Relaxed structures from a DFT study of Sc on Mo's site in free-standing monolayer 2H-MoS2

They can include metastable forms and reference structures, such as a clean host or a free molecule. Learned potentials proposed many of the starting structures, and made any amorphous part.

A slab (Mo35S72Sc, charge +1, net moment 2 μB), relaxed in rev-vdW-DF2:
108
Lattice="19.0201 0 0 -9.5101 16.4719 0 0 0 19" pbc="T T F"
S 3.163 1.825 7.946
S 6.347 1.835 7.931
S 9.511 1.834 7.929
S 12.674 1.835 7.931
S 15.86 1.824 7.947
S -0.001 1.967 7.934
S -1.601 4.643 7.926
S 1.602 4.642 7.926
S 4.763 4.579 7.931
S 7.928 4.577 7.93
S 11.093 4.577 7.931
S 14.258 4.578 7.931
S -3.175 7.337 7.927
S 0.001 7.348 7.925
S 3.176 7.338 7.927
S 6.344 7.319 7.929
S 9.511 7.317 7.93
S 12.677 7.318 7.929
S -4.743 10.053 7.927
S -1.58 10.068 7.926
S 1.581 10.068 7.927
S 4.743 10.053 7.927
S 7.926 10.058 7.931
S 11.095 10.058 7.931
S -6.29 12.764 7.926
S -3.146 12.798 7.925
S 0.001 12.806 7.927
S 3.147 12.798 7.925
S 6.291 12.764 7.927
S 9.511 12.821 7.946
S -7.807 15.488 7.932
S -4.689 15.537 7.926
S 4.689 15.537 7.927
S 7.807 15.489 7.934
S -1.567 15.553 7.927
S 1.568 15.553 7.927
Sc 0.003 -0.001 9.501
Mo 6.373 0.001 9.5
Mo 9.51 0.002 9.5
Mo 12.648 0.002 9.5
Mo 4.756 2.746 9.5
Mo 7.93 2.747 9.5
Mo 11.092 2.747 9.5
Mo 14.265 2.745 9.5
Mo -1.592 2.837 9.5
Mo 1.594 2.835 9.5
Mo 0 5.532 9.5
Mo 3.188 5.518 9.5
Mo 6.345 5.492 9.5
Mo 9.51 5.49 9.5
Mo 12.677 5.493 9.5
Mo 15.833 5.517 9.5
Mo -1.586 8.248 9.5
Mo 1.587 8.248 9.5
Mo 4.758 8.235 9.5
Mo 7.926 8.231 9.5
Mo 11.096 8.231 9.5
Mo 14.263 8.235 9.5
Mo -6.325 10.952 9.5
Mo -3.16 10.974 9.5
Mo 0 10.981 9.5
Mo 3.161 10.974 9.5
Mo 6.326 10.952 9.5
Mo 9.511 10.98 9.5
Mo -7.851 13.673 9.5
Mo -4.719 13.706 9.5
Mo -1.573 13.721 9.5
Mo 1.575 13.721 9.5
Mo 4.72 13.706 9.5
Mo 7.852 13.674 9.5
Mo -6.257 16.434 9.5
Mo 6.257 16.432 9.501
S 3.163 1.824 11.054
S 6.347 1.835 11.069
S 9.511 1.834 11.071
S 12.674 1.835 11.07
S 15.86 1.825 11.054
S 0 1.967 11.067
S -1.601 4.643 11.074
S 1.602 4.642 11.073
S 4.763 4.579 11.069
S 7.928 4.577 11.069
S 11.093 4.577 11.069
S 14.258 4.578 11.069
S -3.175 7.338 11.073
S 0.001 7.348 11.075
S 3.176 7.338 11.073
S 6.344 7.318 11.071
S 9.511 7.317 11.069
S 12.677 7.319 11.071
S -4.743 10.053 11.073
S -1.58 10.068 11.073
S 1.581 10.068 11.073
S 4.744 10.053 11.073
S 7.926 10.058 11.069
S 11.095 10.058 11.069
S -6.29 12.764 11.073
S -3.146 12.798 11.074
S 0 12.806 11.073
S 3.147 12.798 11.075
S 6.291 12.764 11.074
S 9.511 12.821 11.054
S -7.806 15.488 11.068
S -4.689 15.537 11.073
S 4.689 15.537 11.074
S 7.807 15.489 11.067
S -1.567 15.553 11.073
S 1.568 15.553 11.073

A slab (Mo35S72Sc, net moment 1 μB), relaxed in rev-vdW-DF2:
108
Lattice="19.0201 0 0 -9.5101 16.4719 0 0 0 19" pbc="T T F"
S 6.342 1.834 7.934
S 9.51 1.833 7.93
S 12.672 1.833 7.932
S 15.847 1.832 7.938
S 0.006 1.96 7.934
S -1.6 4.628 7.935
S 1.598 4.641 7.928
S 4.759 4.578 7.931
S 7.926 4.576 7.932
S 11.092 4.578 7.93
S 14.259 4.581 7.932
S -3.173 7.336 7.926
S 0 7.346 7.926
S 3.174 7.336 7.928
S 6.341 7.32 7.931
S 9.51 7.319 7.931
S 12.678 7.319 7.931
S -4.741 10.052 7.927
S -1.579 10.067 7.927
S 1.581 10.068 7.927
S 4.743 10.055 7.928
S 7.925 10.061 7.93
S 11.093 10.062 7.933
S -6.286 12.763 7.924
S -3.144 12.797 7.926
S 0.002 12.806 7.927
S 3.148 12.799 7.925
S 6.29 12.767 7.927
S -7.8 15.485 7.935
S -4.686 15.534 7.924
S 4.702 15.544 7.934
S 7.816 15.487 7.933
S -1.566 15.551 7.927
S 1.57 15.551 7.926
S 3.158 1.817 7.952
S 9.516 12.828 7.95
Mo 9.512 0 9.499
Mo 12.647 -0.002 9.499
Mo 4.752 2.748 9.501
Mo 7.928 2.746 9.5
Mo 11.091 2.749 9.499
Mo 14.261 2.748 9.5
Mo -1.604 2.804 9.501
Mo 1.579 2.834 9.501
Mo -3.185 5.52 9.5
Mo 0.002 5.533 9.501
Mo 3.185 5.517 9.501
Mo 6.342 5.492 9.5
Mo 9.509 5.491 9.5
Mo 12.675 5.492 9.5
Mo -4.754 8.235 9.5
Mo -1.585 8.246 9.5
Mo 1.585 8.248 9.5
Mo 4.755 8.236 9.5
Mo 7.925 8.234 9.5
Mo 11.095 8.233 9.5
Mo -6.32 10.954 9.5
Mo -3.158 10.972 9.5
Mo 0.001 10.981 9.499
Mo 3.159 10.975 9.499
Mo 6.325 10.955 9.5
Mo 9.506 10.982 9.5
Mo -7.843 13.667 9.5
Mo -4.717 13.705 9.5
Mo -1.571 13.721 9.499
Mo 1.576 13.721 9.499
Mo 4.719 13.704 9.499
Mo 7.846 13.688 9.5
Mo -6.247 16.429 9.501
Sc -9.507 16.47 9.501
Mo -3.136 16.468 9.5
Mo 6.28 16.458 9.5
S 3.159 1.817 11.05
S 9.515 12.827 11.049
S 6.343 1.834 11.066
S 9.51 1.833 11.068
S 12.672 1.833 11.067
S 15.847 1.832 11.062
S 0.006 1.96 11.068
S -1.601 4.628 11.066
S 1.598 4.641 11.074
S 4.76 4.579 11.07
S 7.927 4.576 11.068
S 11.092 4.577 11.069
S 14.259 4.581 11.067
S -3.173 7.336 11.073
S 0 7.347 11.075
S 3.174 7.337 11.072
S 6.342 7.32 11.069
S 9.51 7.319 11.068
S 12.678 7.319 11.068
S -4.741 10.052 11.072
S -1.579 10.067 11.072
S 1.581 10.069 11.072
S 4.743 10.055 11.071
S 7.925 10.061 11.069
S 11.093 10.062 11.066
S -6.285 12.763 11.075
S -3.144 12.797 11.072
S 0.002 12.806 11.072
S 3.148 12.799 11.074
S 6.29 12.767 11.072
S -7.8 15.485 11.066
S -4.685 15.533 11.076
S 4.702 15.544 11.064
S 7.815 15.487 11.067
S -1.565 15.551 11.072
S 1.57 15.551 11.073

A slab (Mo35S72Sc, charge -1), relaxed in rev-vdW-DF2:
108
Lattice="19.0201 0 0 -9.5101 16.4719 0 0 0 19" pbc="T T F"
S 3.161 1.824 7.943
S 6.344 1.831 7.933
S 9.511 1.831 7.933
S 12.677 1.831 7.934
S 15.86 1.824 7.946
S -0.001 1.967 7.932
S -1.599 4.638 7.929
S 1.598 4.638 7.929
S 4.757 4.578 7.932
S 7.927 4.576 7.933
S 11.095 4.576 7.934
S 14.263 4.577 7.934
S -3.172 7.339 7.928
S 0 7.349 7.925
S 3.172 7.339 7.926
S 6.341 7.321 7.932
S 9.51 7.32 7.933
S 12.68 7.32 7.933
S -4.741 10.055 7.928
S -1.58 10.069 7.928
S 1.58 10.07 7.928
S 4.74 10.056 7.927
S 7.924 10.063 7.934
S 11.096 10.063 7.934
S -6.293 12.769 7.93
S -3.146 12.797 7.926
S 0 12.806 7.928
S 3.145 12.798 7.927
S 6.292 12.769 7.93
S 9.51 12.822 7.945
S -7.807 15.488 7.932
S -4.695 15.537 7.929
S -1.568 15.55 7.927
S 1.569 15.55 7.928
S 4.694 15.537 7.931
S 7.806 15.488 7.934
Sc 0 0 9.495
Mo 4.754 2.745 9.498
Mo 7.927 2.746 9.5
Mo 11.094 2.746 9.501
Mo 14.267 2.744 9.5
Mo -1.591 2.825 9.498
Mo 1.593 2.823 9.497
Mo -3.182 5.522 9.5
Mo 0 5.537 9.499
Mo 3.182 5.523 9.498
Mo 6.342 5.492 9.499
Mo 9.51 5.491 9.5
Mo 12.679 5.491 9.501
Mo -4.752 8.238 9.501
Mo -1.585 8.25 9.5
Mo 1.585 8.25 9.5
Mo 4.752 8.238 9.5
Mo 7.925 8.234 9.5
Mo 11.095 8.234 9.5
Mo -6.319 10.955 9.5
Mo -3.158 10.975 9.5
Mo 0 10.981 9.501
Mo 3.158 10.975 9.501
Mo 6.318 10.955 9.5
Mo 9.51 10.982 9.5
Mo -7.861 13.681 9.498
Mo -4.715 13.703 9.499
Mo -1.573 13.719 9.5
Mo 1.573 13.719 9.501
Mo 4.715 13.703 9.5
Mo 7.861 13.681 9.499
Mo -6.268 16.439 9.497
Mo 6.268 16.438 9.499
Mo -3.137 16.466 9.499
Mo 0 16.469 9.501
Mo 3.137 16.467 9.501
S 3.16 1.824 11.051
S 6.342 1.831 11.065
S 9.51 1.831 11.068
S 12.678 1.831 11.067
S 15.862 1.824 11.051
S 0 1.965 11.06
S -1.598 4.637 11.068
S 1.598 4.636 11.067
S 4.756 4.578 11.065
S 7.926 4.576 11.067
S 11.094 4.576 11.068
S 14.264 4.577 11.067
S -3.172 7.338 11.073
S 0 7.348 11.073
S 3.172 7.338 11.072
S 6.34 7.32 11.067
S 9.51 7.32 11.068
S 12.68 7.32 11.068
S -4.741 10.056 11.073
S -1.58 10.069 11.073
S 1.58 10.069 11.073
S 4.741 10.055 11.073
S 7.924 10.064 11.066
S 11.096 10.064 11.066
S -6.294 12.77 11.068
S -3.147 12.798 11.074
S 0 12.806 11.073
S 3.146 12.797 11.075
S 6.294 12.77 11.069
S 9.511 12.824 11.052
S -7.809 15.49 11.06
S -4.696 15.538 11.068
S 1.569 15.55 11.073
S 4.696 15.538 11.07
S 7.809 15.49 11.061
S -1.57 15.55 11.073

A slab (Mo35S72Sc, charge -2, net moment 1 μB), relaxed in rev-vdW-DF2:
108
Lattice="19.0201 0 0 -9.5101 16.4719 0 0 0 19" pbc="T T F"
S 3.159 1.823 7.947
S 6.34 1.827 7.935
S 9.51 1.828 7.934
S 12.68 1.827 7.935
S 15.862 1.823 7.948
S 0 1.947 7.919
S -1.593 4.625 7.928
S 1.593 4.625 7.928
S 4.752 4.577 7.935
S 7.924 4.575 7.935
S 11.096 4.575 7.935
S 14.268 4.577 7.935
S -3.169 7.336 7.928
S 0 7.345 7.927
S 3.169 7.336 7.928
S 6.338 7.322 7.934
S 9.51 7.322 7.934
S 12.682 7.322 7.934
S -4.741 10.059 7.928
S -1.58 10.069 7.928
S 1.58 10.069 7.928
S 4.741 10.059 7.928
S 7.923 10.068 7.935
S 11.097 10.067 7.935
S -6.301 12.78 7.928
S -3.149 12.8 7.927
S 0 12.805 7.928
S 3.149 12.8 7.927
S 6.301 12.78 7.928
S 9.51 12.825 7.947
S -7.824 15.498 7.918
S -4.709 15.539 7.928
S -1.572 15.548 7.928
S 1.572 15.548 7.928
S 4.708 15.539 7.928
S 7.824 15.498 7.919
Sc 0 0 9.5
Mo 4.753 2.744 9.5
Mo 7.926 2.744 9.5
Mo 11.095 2.744 9.5
Mo 14.267 2.744 9.5
Mo -1.592 2.815 9.5
Mo 1.593 2.814 9.5
Mo -3.174 5.519 9.5
Mo 0 5.531 9.5
Mo 3.174 5.519 9.5
Mo 6.339 5.492 9.5
Mo 9.51 5.491 9.5
Mo 12.681 5.492 9.5
Mo -4.75 8.239 9.5
Mo -1.583 8.25 9.5
Mo 1.583 8.25 9.5
Mo 4.749 8.239 9.5
Mo 7.923 8.236 9.5
Mo 11.097 8.236 9.5
Mo -6.317 10.963 9.5
Mo -3.157 10.976 9.5
Mo 0 10.981 9.5
Mo 3.157 10.976 9.5
Mo 6.317 10.963 9.5
Mo 9.51 10.983 9.5
Mo -7.869 13.685 9.5
Mo -4.72 13.706 9.5
Mo -1.574 13.718 9.5
Mo 1.574 13.718 9.5
Mo 4.72 13.706 9.5
Mo 7.869 13.685 9.5
Mo -6.276 16.445 9.5
Mo 6.276 16.443 9.5
Mo -3.143 16.461 9.5
Mo 0 16.466 9.5
Mo 3.143 16.461 9.5
S 3.159 1.823 11.053
S 6.34 1.827 11.065
S 9.51 1.828 11.066
S 12.68 1.827 11.065
S 15.862 1.823 11.052
S 0 1.948 11.081
S -1.593 4.625 11.072
S 1.593 4.625 11.071
S 4.752 4.577 11.065
S 7.924 4.575 11.066
S 11.096 4.575 11.066
S 14.268 4.577 11.065
S -3.169 7.336 11.071
S 0 7.345 11.073
S 3.169 7.336 11.072
S 6.338 7.322 11.066
S 9.51 7.322 11.066
S 12.682 7.322 11.066
S -4.741 10.059 11.071
S -1.58 10.069 11.072
S 1.58 10.069 11.072
S 4.741 10.059 11.072
S 7.922 10.068 11.065
S 11.098 10.068 11.065
S -6.301 12.78 11.071
S -3.15 12.8 11.073
S 0 12.805 11.072
S 3.149 12.8 11.073
S 6.301 12.78 11.071
S 9.51 12.825 11.052
S -7.824 15.498 11.082
S -4.709 15.539 11.071
S -1.572 15.548 11.071
S 1.572 15.548 11.071
S 4.708 15.539 11.072
S 7.823 15.498 11.081
